Relaxed crystal structures

Tl2SbAsO6 (P-31c), relaxed in r2SCAN+rVV10:
{"group": "P-31c", "cell": {"a": 5.109, "c": 14.483}, "sites": [["Tl", "4f", "1/3", "2/3", 0.0673], ["Sb", "2a", 0, 0, 0.25], ["As", "2d", "2/3", "1/3", 0.25], ["O", "12i", 0.704, 0.6463, 0.1765]]}

TlTi2SbO6 (R3), relaxed in r2SCAN+rVV10:
{"group": "R3", "cell": {"a": 5.141, "c": 20.579}, "sites": [["Tl", "3a", 0, 0, 0.8734], ["Sb", "3a", 0, 0, 0.0966], ["Ti", "3a", 0, 0, 0.326], ["Ti", "3a", 0, 0, 0.6595], ["O", "9b", 0.3381, -0.0003, 0.0508], ["O", "9b", 0.6148, 0.0001, 0.9467]]}

TlCo2SbO6 (C2/m), relaxed in r2SCAN+rVV10:
{"group": "C2/m", "cell": {"a": 5.041, "b": 8.681, "c": 6.754, "beta": 101.99}, "sites": [["Sb", "2a", 0, 0, 0], ["Co", "4g", 0, 0.333, 0], ["Tl", "2d", 0, 0.5, 0.5], ["O", "4i", 0.6966, 0, 0.1494], ["O", "8j", 0.2153, 0.1725, 0.1506]]}

TlCo2SbO6 (R-3), no spin, relaxed in r2SCAN+rVV10:
{"group": "R-3", "cell": {"a": 5.028, "c": 19.825}, "sites": [["Sb", "3a", 0, 0, 0], ["Co", "6c", 0, 0, 0.3326], ["Tl", "3b", 0, 0, 0.5], ["O", "18f", 0.3449, -0.0012, 0.05]]}

TlRh2SbO6 (R-3), relaxed in r2SCAN+rVV10:
{"group": "R-3", "cell": {"a": 5.325, "c": 19.521}, "sites": [["Sb", "3a", 0, 0, 0], ["Rh", "6c", 0, 0, 0.3325], ["Tl", "3b", 0, 0, 0.5], ["O", "18f", 0.3306, -0.0014, 0.0517]]}

TlCo2SbO6 (R-3), no spin, relaxed in r2SCAN+rVV10:
{"group": "R-3", "cell": {"a": 5.042, "c": 36.009}, "sites": [["Sb", "6c", 0, 0, 0.109], ["Co", "6c", 0, 0, 0.4397], ["Co", "6c", 0, 0, 0.7711], ["Tl", "6c", 0, 0, 0.3586], ["O", "18f", 0.3563, 0.0051, 0.1324], ["O", "18f", 0.6594, -0.0045, 0.0779]]}

TlCr2SbO6 (R-3), relaxed in r2SCAN+rVV10:
{"group": "R-3", "cell": {"a": 5.196, "c": 19.837}, "sites": [["Sb", "3a", 0, 0, 0], ["Cr", "6c", 0, 0, 0.3312], ["Tl", "3b", 0, 0, 0.5], ["O", "18f", 0.3317, -0.004, 0.0505]]}

TlRh2SbO6 (P63/m), relaxed in r2SCAN+rVV10:
{"group": "P6_3/m", "cell": {"a": 5.324, "c": 13.011}, "sites": [["Sb", "2b", 0, 0, 0], ["Rh", "4f", "1/3", "2/3", -0.0013], ["Tl", "2c", "1/3", "2/3", 0.25], ["O", "12i", 0.3305, -0.0016, 0.0777]]}

TlRh2SbO6 (C2/m), relaxed in r2SCAN+rVV10:
{"group": "C2/m", "cell": {"a": 5.342, "b": 9.191, "c": 6.637, "beta": 102.38}, "sites": [["Sb", "2a", 0, 0, 0], ["Rh", "4g", 0, 0.3331, 0], ["Tl", "2d", 0, 0.5, 0.5], ["O", "4i", 0.7111, 0, 0.1556], ["O", "8j", 0.2081, 0.1655, 0.1563]]}
